Relaxed surfaces of Sr2BiAu3 (P21/m)

Miller indices refer to the conventional cell with roughly a = 7.8 Å, b = 4.8 Å, c = 8.4 Å, beta = 90.5°. A slab's termination, or an adsorbate's site, needn't be the most stable one. Unless it was free, the lattice is the bulk crystal's, which may come from another functional.

A (10-1) slab (12 Au, 4 Bi and 8 Sr atoms), relaxed in PBEsol:
24
Lattice="4.7947 0 0 0 11.2877 0 0 0 25.4919" pbc="T T F"
Bi 3.596 4.302 7.696
Au 1.199 9.762 8.034
Sr 1.199 1.869 8.645
Sr 3.596 7.564 8.643
Au 1.199 5.067 8.897
Au 3.596 10.809 8.857
Au 1.199 6.897 10.992
Sr 1.199 10.083 11.023
Au 3.596 1.114 11.07
Sr 3.596 4.691 11.219
Au 3.596 7.875 11.921
Bi 1.199 2.229 12.097
Bi 3.596 10.319 13.395
Au 1.199 4.673 13.571
Sr 1.199 7.857 14.273
Au 1.199 0.146 14.422
Sr 3.596 2.465 14.469
Au 3.596 5.651 14.5
Au 1.199 1.739 16.635
Au 3.596 7.481 16.595
Sr 1.199 4.983 16.849
Sr 3.596 10.678 16.847
Au 3.596 2.786 17.458
Bi 1.199 8.246 17.796

A (10-1) slab (12 Au, 4 Bi and 8 Sr atoms), relaxed in PBEsol with the first 12 atoms held:
24
Lattice="4.7947 0 0 0 11.2877 0 0 0 24.6644" pbc="T T F"
Bi 3.596 4.108 10.117
Au 1.199 9.762 10.178
Sr 1.199 1.688 11.059
Au 3.596 10.778 11.149
Au 1.199 5.209 11.212
Sr 3.596 7.54 11.304
Sr 1.199 10.022 13.361
Au 3.596 1.065 13.452
Au 1.199 6.784 13.516
Sr 3.596 4.586 13.606
Bi 1.199 2.165 14.548
Au 3.596 7.8 14.487
Sr 1.199 4.078 7.789
Au 1.199 0.773 8.018
Sr 3.596 9.963 7.996
Bi 1.199 7.637 8.105
Au 3.596 6.289 8.289
Au 3.596 1.807 8.543
Au 1.199 4.467 16.121
Au 1.199 11.272 16.375
Au 3.596 5.501 16.646
Bi 3.596 9.925 16.559
Sr 1.199 7.598 16.668
Sr 3.596 2.196 16.876

A (100) slab (12 Au, 4 Bi and 8 Sr atoms), relaxed in PBEsol:
24
Lattice="4.7947 0 0 0 8.4503 0 0 0 30.3883" pbc="T T F"
Sr 3.596 6.774 7.999
Bi 3.596 3.492 8.856
Au 1.199 5 9.307
Au 3.596 0.764 9.897
Au 1.199 7.736 9.915
Sr 1.199 2.343 11.298
Sr 3.596 6.097 11.441
Au 3.596 0.739 12.945
Au 1.199 7.785 12.927
Au 3.596 3.431 13.665
Bi 1.199 4.981 13.686
Sr 1.199 1.647 15.103
Sr 3.596 6.873 15.285
Bi 3.596 3.539 16.703
Au 1.199 5.089 16.723
Au 1.199 7.781 17.443
Au 3.596 0.735 17.461
Sr 1.199 2.423 18.947
Sr 3.596 6.178 19.09
Au 3.596 0.784 20.473
Au 1.199 7.756 20.492
Au 3.596 3.52 21.081
Bi 1.199 5.028 21.532
Sr 1.199 1.746 22.389

A (20-1) slab (18 Au, 6 Bi and 12 Sr atoms), relaxed in PBEsol with the first 14 atoms held:
36
Lattice="4.7947 0 0 0 18.4515 0 0 0 27.3241" pbc="T T F"
Au 3.596 10.763 11.923
Au 1.199 18.431 11.938
Au 3.596 1.245 12.551
Sr 3.596 16.368 12.698
Bi 3.596 4.099 12.987
Sr 3.596 7.729 13.064
Au 3.596 12.969 13.632
Au 1.199 5.482 13.692
Sr 1.199 10.722 14.26
Bi 1.199 14.353 14.337
Sr 1.199 2.084 14.626
Au 1.199 17.206 14.774
Au 3.596 0.02 15.386
Au 1.199 7.688 15.401
Sr 1.199 4.96 8.02
Au 1.199 1.767 8.174
Au 3.596 3.002 8.627
Bi 3.596 14.939 9.484
Sr 3.596 18.332 9.504
Au 3.596 5.266 10.213
Au 1.199 16.072 10.412
Bi 1.199 6.737 10.819
Sr 1.199 2.964 10.954
Sr 1.199 12.912 11.111
Au 1.199 9.488 11.447
Au 3.596 8.963 15.877
Sr 3.596 5.539 16.214
Sr 3.596 15.488 16.37
Bi 3.596 11.714 16.505
Au 3.596 2.379 16.912
Au 1.199 13.185 17.111
Sr 1.199 0.119 17.82
Bi 1.199 3.512 17.84
Au 1.199 15.45 18.698
Au 3.596 16.685 19.15
Sr 3.596 13.492 19.304
